Relaxed surfaces of Pd3Bi2S2 (C2/m)

Miller indices refer to the conventional cell with roughly a = 11.7 Å, b = 8.4 Å, c = 8.4 Å, beta = 134.3°. A slab's termination, or an adsorbate's site, needn't be the most stable one. Unless it was free, the lattice is the bulk crystal's, which may come from another functional.

A (001) slab with H added as an adsorbate (8 Bi, 1 H, 12 Pd and 8 S atoms), relaxed in RPBE with the first 14 atoms held:
29
Lattice="7.4287 0 0 -2.4198 7.0236 0 0 0 24.2795" pbc="T T F"
S 0.111 2.802 6.015
S 2.396 6.006 6.015
Pd 6.214 0.867 6.181
Bi 3.817 2.576 6.344
Bi -1.317 6.237 6.639
Pd 3.703 0.045 7.847
Pd 1.408 2.002 7.848
Pd 6.172 3.508 7.847
Pd 3.574 5.04 7.848
Bi 6.271 0.826 9.086
Bi 1.191 4.449 9.289
S 2.585 1.068 9.671
S 4.841 4.232 9.671
Pd -1.253 6.191 9.677
S -0.194 2.53 12.101
Pd 1.191 4.448 12.097
S 2.553 6.383 12.101
Bi -1.255 6.193 12.49
Bi 3.555 2.763 12.688
Pd 1.077 1.651 13.886
Pd 3.799 5.467 13.886
Pd 3.659 0.08 13.953
Pd 6.125 3.538 13.953
Bi 1.303 4.368 15.164
Bi 5.97 1.04 15.388
S 2.246 0.797 15.752
Pd 3.608 2.725 15.804
S 4.987 4.64 15.752
H 4.677 1.963 16.89

A (001) slab with H added as an adsorbate (8 Bi, 1 H, 12 Pd and 8 S atoms), relaxed in RPBE with the first 14 atoms held:
29
Lattice="7.4287 0 0 -2.4198 7.0236 0 0 0 24.2795" pbc="T T F"
S 0.111 2.802 6.015
S 2.396 6.006 6.015
Pd 6.214 0.867 6.181
Bi 3.817 2.576 6.344
Bi -1.317 6.237 6.639
Pd 3.703 0.045 7.847
Pd 1.408 2.002 7.848
Pd 6.172 3.508 7.847
Pd 3.574 5.04 7.848
Bi 6.271 0.826 9.086
Bi 1.191 4.449 9.289
S 2.585 1.068 9.671
S 4.841 4.232 9.671
Pd -1.253 6.191 9.677
S -0.147 2.501 12.091
Pd 1.238 4.411 12.07
S 2.555 6.349 12.159
Bi -1.191 6.095 12.489
Bi 3.516 2.678 12.642
Pd 6.038 3.432 13.843
Pd 1.006 1.519 13.883
Pd 3.638 0.03 13.993
Pd 3.825 5.525 13.978
Bi 6.033 0.998 15.447
Pd 3.553 2.7 15.552
S 5.067 4.501 15.731
S 2.224 0.787 15.776
Bi 1.707 4.841 15.859
H 2.522 5.911 17.149

A (001) slab with O2H added as an adsorbate (8 Bi, 1 H, 2 O, 12 Pd and 8 S atoms), relaxed in RPBE with the first 14 atoms held:
31
Lattice="7.4287 0 0 -2.4198 7.0236 0 0 0 24.2795" pbc="T T F"
S 0.111 2.802 6.015
S 2.396 6.006 6.015
Pd 6.214 0.867 6.181
Bi 3.817 2.576 6.344
Bi -1.317 6.237 6.639
Pd 3.703 0.045 7.847
Pd 1.408 2.002 7.848
Pd 6.172 3.508 7.847
Pd 3.574 5.04 7.848
Bi 6.271 0.826 9.086
Bi 1.191 4.449 9.289
S 2.585 1.068 9.671
S 4.841 4.232 9.671
Pd -1.253 6.191 9.677
S -0.169 2.515 12.077
Pd 1.227 4.419 12.077
S 2.552 6.354 12.16
Bi -1.222 6.094 12.49
Bi 3.501 2.694 12.615
Pd 6.033 3.44 13.839
Pd 0.974 1.535 13.865
Pd 3.615 0.011 13.976
Pd 3.792 5.52 13.996
Bi 6.025 1.002 15.442
Pd 3.532 2.661 15.504
S 2.183 0.766 15.745
S 5.035 4.471 15.733
Bi 1.581 4.693 15.72
O 2.384 5.851 17.42
H 0.793 6.616 18.191
O 1.215 5.742 18.322

A (001) slab (8 Bi, 12 Pd and 8 S atoms), relaxed in RPBE with the first 14 atoms held:
28
Lattice="7.4287 0 0 -2.4198 7.0236 0 0 0 24.2795" pbc="T T F"
S 0.111 2.802 6.015
S 2.396 6.006 6.015
Pd 6.214 0.867 6.181
Bi 3.817 2.576 6.344
Bi -1.317 6.237 6.639
Pd 3.703 0.045 7.847
Pd 1.408 2.002 7.848
Pd 6.172 3.508 7.847
Pd 3.574 5.04 7.848
Bi 6.271 0.826 9.086
Bi 1.191 4.449 9.289
S 2.585 1.068 9.671
S 4.841 4.232 9.671
Pd -1.253 6.191 9.677
S -0.174 2.509 12.112
Pd 1.242 4.407 12.104
S 2.575 6.368 12.106
Bi -1.202 6.152 12.493
Bi 3.571 2.751 12.712
Pd 3.662 0.065 13.929
Pd 0.999 1.576 13.938
Pd 6.138 3.531 13.936
Pd 3.838 5.554 13.927
Bi 1.314 4.359 15.152
Bi 6.024 0.992 15.438
Pd 3.624 2.705 15.614
S 2.299 0.771 15.764
S 5.014 4.592 15.762
